Relaxed structures from a DFT study of C2H4 adsorbed on amorphous SiO2 with 4.1 OH per nm²

They can include metastable forms and reference structures, such as a clean host or a free molecule. Learned potentials proposed many of the starting structures, and made any amorphous part.

A slab (C2H16O60Si29), relaxed in r2SCAN+rVV10 with the first 34 atoms held:
107
Lattice="12.0481 0 0 -0.1842 12.0409 0 0 0 32" pbc="T T F"
H 6.495 8.504 5
H 1.397 2.37 5.221
H 5.891 4.253 5.189
H 11.44 11.547 5.236
O 0.269 11.591 5.618
O 0.771 2.226 5.933
O 8.161 3.645 6.092
H 10.633 4.226 6.212
Si 6.606 3.958 6.436
Si 6.571 8.685 6.449
Si 0.771 0.764 6.654
O 7.192 10.182 6.744
H 2.94 4.14 6.884
Si 9.444 3.98 7.027
O 5.941 2.668 7.147
O 7.549 7.546 7.092
O 5.076 8.57 7.086
O 2.237 0.405 7.21
O 6.488 5.182 7.481
O 9.145 0.083 7.704
O 11.695 0.874 7.784
O 9.067 5.368 7.81
O 3.884 10.753 7.875
O 9.703 2.679 7.951
Si 7.654 6.183 7.968
Si 7.948 10.878 8
Si 3.326 0.06 8.346
Si 10.2 1.178 8.301
Si 4.285 9.267 8.312
O 8.806 9.659 8.647
O 2.967 8.441 8.835
O 6.863 11.426 9.101
O 5.329 9.28 9.562
O 2.308 11.819 9.685
Si 3.015 4.293 8.33
O 3.012 5.889 8.458
O 4.472 1.164 8.661
Si 5.367 2.515 8.669
O 4.383 3.745 8.989
O 1.806 3.59 9.155
O 7.32 6.419 9.535
Si 2.852 7.019 9.57
O 6.534 2.626 9.804
O 10.349 1.091 9.902
Si 9.198 9.471 10.214
O 1.406 6.784 10.272
O 10.686 9.991 10.494
O 11.73 3.265 10.562
O 4.135 7.027 10.575
Si 1.298 3.307 10.669
O 8.999 7.959 10.714
Si 7.106 11.489 10.705
O 9.047 3.173 10.791
Si 10.453 2.349 10.926
Si 4.96 8.4 10.91
O 7.96 0.862 11.037
Si 7.607 2.435 11.01
Si 7.654 7.081 10.965
Si 2.014 0.279 11.142
O 8.183 10.363 11.104
O 1.952 1.915 11.226
O 0.337 11.782 11.367
O 6.406 7.997 11.491
O 1.69 4.571 11.644
Si 1.172 6.122 11.738
O 5.865 11.318 11.727
O 3.963 9.255 11.845
Si 11.433 10.568 11.803
O 7.936 6.045 12.166
O 11.709 6.149 12.336
O 0.241 9.309 12.349
O 2.765 11.621 12.271
O 10.73 1.803 12.414
O 7.113 2.763 12.516
O 1.966 7.166 12.712
O 10.377 11.213 12.873
Si 3.369 10.272 12.957
Si 1.173 8.449 13.364
Si 5.95 11.276 13.38
Si 10.283 0.672 13.48
H 8.012 10.404 13.501
Si 8.241 6.451 13.725
O 9.7 7.186 13.745
O 8.729 0.942 13.8
Si 11.192 6.603 13.834
O 6.212 0.731 13.948
Si 7.366 1.856 13.867
H 1.408 2.814 13.899
O 2.284 9.491 13.883
O 7.13 10.264 13.866
O 4.573 10.669 13.939
H 7.02 8.315 14.146
H 2.557 4.963 14.31
O 7.106 7.377 14.372
O 0.15 7.755 14.416
O 8.371 5.095 14.617
O 11.176 0.795 14.825
O 11.121 5.313 14.824
C 1.528 3.216 14.899
H 11.928 4.785 14.943
H 9.285 4.924 14.905
H 7.554 3.702 15.059
C 2.142 4.374 15.12
O 7.32 2.759 15.18
H 10.759 1.198 15.589
H 1.143 2.608 15.709
H 2.277 4.765 16.122

A slab (C2H16O60Si29), relaxed in r2SCAN+rVV10 with the first 34 atoms held:
107
Lattice="12.0481 0 0 -0.1842 12.0409 0 0 0 32" pbc="T T F"
H 6.495 8.504 5
H 1.397 2.37 5.221
H 5.891 4.253 5.189
H 11.44 11.547 5.236
O 0.269 11.591 5.618
O 0.771 2.226 5.933
O 8.161 3.645 6.092
H 10.633 4.226 6.212
Si 6.606 3.958 6.436
Si 6.571 8.685 6.449
Si 0.771 0.764 6.654
O 7.192 10.182 6.744
H 2.94 4.14 6.884
Si 9.444 3.98 7.027
O 5.941 2.668 7.147
O 7.549 7.546 7.092
O 5.076 8.57 7.086
O 2.237 0.405 7.21
O 6.488 5.182 7.481
O 9.145 0.083 7.704
O 11.695 0.874 7.784
O 9.067 5.368 7.81
O 3.884 10.753 7.875
O 9.703 2.679 7.951
Si 7.654 6.183 7.968
Si 7.948 10.878 8
Si 3.326 0.06 8.346
Si 10.2 1.178 8.301
Si 4.285 9.267 8.312
O 8.806 9.659 8.647
O 2.967 8.441 8.835
O 6.863 11.426 9.101
O 5.329 9.28 9.562
O 2.308 11.819 9.685
Si 3.016 4.294 8.329
O 3.011 5.89 8.456
O 4.47 1.166 8.66
Si 5.367 2.516 8.67
O 4.386 3.749 8.989
O 1.81 3.589 9.155
O 7.323 6.416 9.538
Si 2.851 7.019 9.569
O 6.527 2.627 9.813
O 10.356 1.093 9.901
Si 9.196 9.472 10.216
O 1.41 6.781 10.278
O 10.682 9.994 10.501
O 11.733 3.273 10.55
O 4.137 7.027 10.57
Si 1.301 3.306 10.669
O 9.001 7.959 10.714
Si 7.109 11.492 10.704
O 9.047 3.183 10.767
Si 10.454 2.362 10.912
Si 4.962 8.4 10.909
O 7.973 0.863 11.023
Si 7.616 2.435 11.007
Si 7.657 7.08 10.968
Si 2.012 0.279 11.143
O 8.178 10.36 11.104
O 1.952 1.912 11.22
O 0.336 11.78 11.373
O 6.407 7.995 11.489
O 1.693 4.566 11.645
Si 1.187 6.116 11.746
O 5.866 11.334 11.728
Si 11.432 10.567 11.811
O 3.971 9.252 11.852
H 4.745 4.788 12.231
O 7.94 6.054 12.177
O 2.767 11.619 12.268
O 10.72 1.828 12.405
O 11.722 6.134 12.35
O 0.235 9.307 12.36
O 7.15 2.752 12.522
O 1.971 7.172 12.714
O 10.377 11.212 12.887
Si 3.373 10.274 12.958
C 4.741 5.132 13.26
H 4.894 6.193 13.422
Si 1.177 8.448 13.367
Si 5.952 11.29 13.38
Si 10.306 0.692 13.469
H 8.02 10.448 13.51
Si 8.23 6.473 13.736
O 8.743 0.902 13.798
Si 11.198 6.6 13.837
O 9.707 7.181 13.757
Si 7.4 1.847 13.875
O 2.285 9.496 13.885
O 7.137 10.278 13.86
O 4.575 10.679 13.938
O 6.223 0.741 13.954
H 4.42 3.233 14.122
H 7.062 8.384 14.127
C 4.566 4.297 14.275
O 7.121 7.444 14.36
O 0.154 7.752 14.422
O 8.322 5.134 14.654
O 11.255 0.956 14.753
O 11.11 5.313 14.837
H 11.842 4.698 14.915
H 9.226 4.94 14.952
H 7.527 3.704 15.059
O 7.375 2.746 15.189
H 4.574 4.644 15.303
H 11.172 0.39 15.522

A slab (C2H16O60Si29), relaxed in r2SCAN+rVV10 with the first 34 atoms held:
107
Lattice="12.0481 0 0 -0.1842 12.0409 0 0 0 32" pbc="T T F"
H 6.495 8.504 5
H 1.397 2.37 5.221
H 5.891 4.253 5.189
H 11.44 11.547 5.236
O 0.269 11.591 5.618
O 0.771 2.226 5.933
O 8.161 3.645 6.092
H 10.633 4.226 6.212
Si 6.606 3.958 6.436
Si 6.571 8.685 6.449
Si 0.771 0.764 6.654
O 7.192 10.182 6.744
H 2.94 4.14 6.884
Si 9.444 3.98 7.027
O 5.941 2.668 7.147
O 7.549 7.546 7.092
O 5.076 8.57 7.086
O 2.237 0.405 7.21
O 6.488 5.182 7.481
O 9.145 0.083 7.704
O 11.695 0.874 7.784
O 9.067 5.368 7.81
O 3.884 10.753 7.875
O 9.703 2.679 7.951
Si 7.654 6.183 7.968
Si 7.948 10.878 8
Si 3.326 0.06 8.346
Si 10.2 1.178 8.301
Si 4.285 9.267 8.312
O 8.806 9.659 8.647
O 2.967 8.441 8.835
O 6.863 11.426 9.101
O 5.329 9.28 9.562
O 2.308 11.819 9.685
Si 2.975 4.28 8.342
O 2.996 5.877 8.482
Si 5.346 2.516 8.647
O 4.474 1.155 8.656
O 4.345 3.724 8.994
O 1.759 3.572 9.169
O 7.343 6.425 9.54
Si 2.875 7.02 9.588
O 6.566 2.637 9.704
O 10.302 1.072 9.905
Si 9.253 9.49 10.202
O 1.469 6.765 10.349
O 10.791 9.884 10.426
O 4.175 7.041 10.573
O 11.711 3.173 10.664
Si 1.28 3.253 10.693
O 9.012 7.994 10.724
Si 7.155 11.54 10.695
O 9.025 3.193 10.818
Si 4.997 8.411 10.917
Si 10.388 2.294 10.972
Si 7.55 2.51 10.976
Si 7.683 7.098 10.964
O 7.901 0.938 11.118
O 8.306 10.473 11.084
Si 2.019 0.242 11.155
O 1.954 1.87 11.234
O 0.353 11.713 11.41
O 6.45 8.031 11.485
O 1.707 4.499 11.665
Si 11.642 10.326 11.722
O 5.908 11.312 11.7
Si 1.25 6.056 11.795
O 4.046 9.259 11.898
O 0.679 9.159 12.037
O 7.967 6.081 12.178
O 6.849 2.977 12.349
O 2.801 11.612 12.278
O 10.524 1.673 12.448
O 11.772 6.128 12.359
O 2.1 7.01 12.818
Si 3.462 10.303 12.985
O 10.62 10.561 12.966
H 8.03 10.352 13.215
Si 1.362 8.389 13.303
Si 6.051 11.383 13.341
Si 8.272 6.525 13.728
O 9.75 7.215 13.737
Si 7.047 2.343 13.845
Si 11.255 6.652 13.831
O 7.261 10.386 13.804
O 6.444 0.839 13.862
O 2.407 9.467 13.911
O 4.664 10.81 13.935
Si 10.123 1.666 14.01
H 7.112 8.45 14.101
H 0.027 11.53 14.106
O 8.632 2.253 14.187
C 11.092 11.055 14.23
O 7.17 7.515 14.343
O 0.176 7.892 14.299
O 8.254 5.178 14.641
O 11.191 2.721 14.714
H 11.406 4.523 14.651
H 9.101 11.562 14.836
C 10.085 12.038 14.812
O 11.282 5.452 14.915
H 11.215 10.198 14.896
O 6.259 3.197 14.95
H 9.096 4.947 15.05
H 6.668 4.059 15.111
H 11.454 2.536 15.618
H 10.528 0.162 15.866
